Relaxed crystal structures

MnIr2 (P4/mmm), relaxed in r2SCAN:
{"group": "P4/mmm", "cell": {"a": 2.724, "c": 11.167}, "sites": [["Ir", "1c", 0.5, 0.5, 0], ["Mn", "2g", 0, 0, 0.1629], ["Ir", "2h", 0.5, 0.5, 0.3286], ["Ir", "1b", 0, 0, 0.5]]}

BaMnRuP2 (P4/mmm), relaxed in r2SCAN:
{"group": "P4/mmm", "cell": {"a": 4.037, "c": 25.306}, "sites": [["Ba", "1a", 0, 0, 0], ["Ba", "2h", 0.5, 0.5, 0.2576], ["Ba", "1b", 0, 0, 0.5], ["Mn", "4i", 0, 0.5, 0.1291], ["Ru", "4i", 0, 0.5, 0.3792], ["P", "2h", 0.5, 0.5, 0.0752], ["P", "2g", 0, 0, 0.183], ["P", "2g", 0, 0, 0.3346], ["P", "2h", 0.5, 0.5, 0.4239]]}

BaMnRuAs2 (P4/mmm), relaxed in r2SCAN:
{"group": "P4/mmm", "cell": {"a": 4.163, "c": 25.893}, "sites": [["Ba", "1a", 0, 0, 0], ["Ba", "2h", 0.5, 0.5, 0.26], ["Ba", "1b", 0, 0, 0.5], ["Mn", "4i", 0, 0.5, 0.1301], ["Ru", "4i", 0, 0.5, 0.3803], ["As", "2h", 0.5, 0.5, 0.0732], ["As", "2g", 0, 0, 0.187], ["As", "2g", 0, 0, 0.3327], ["As", "2h", 0.5, 0.5, 0.4277]]}

SrMnRuP2 (P4/mmm), relaxed in r2SCAN:
{"group": "P4/mmm", "cell": {"a": 4.011, "c": 23.855}, "sites": [["Sr", "1a", 0, 0, 0], ["Sr", "2h", 0.5, 0.5, 0.26], ["Sr", "1b", 0, 0, 0.5], ["Mn", "4i", 0, 0.5, 0.1304], ["Ru", "4i", 0, 0.5, 0.3808], ["P", "2h", 0.5, 0.5, 0.073], ["P", "2g", 0, 0, 0.1879], ["P", "2g", 0, 0, 0.3333], ["P", "2h", 0.5, 0.5, 0.4285]]}

BaMnRuP2 (Cmme), relaxed in r2SCAN:
{"group": "Cmme", "cell": {"a": 12.894, "b": 5.646, "c": 5.552}, "sites": [["Ba", "4g", 0, 0.25, 0.2541], ["Mn", "4a", 0.25, 0, 0], ["Ru", "4b", 0.25, 0, 0.5], ["P", "8n", 0.35, 0.25, 0.2623]]}
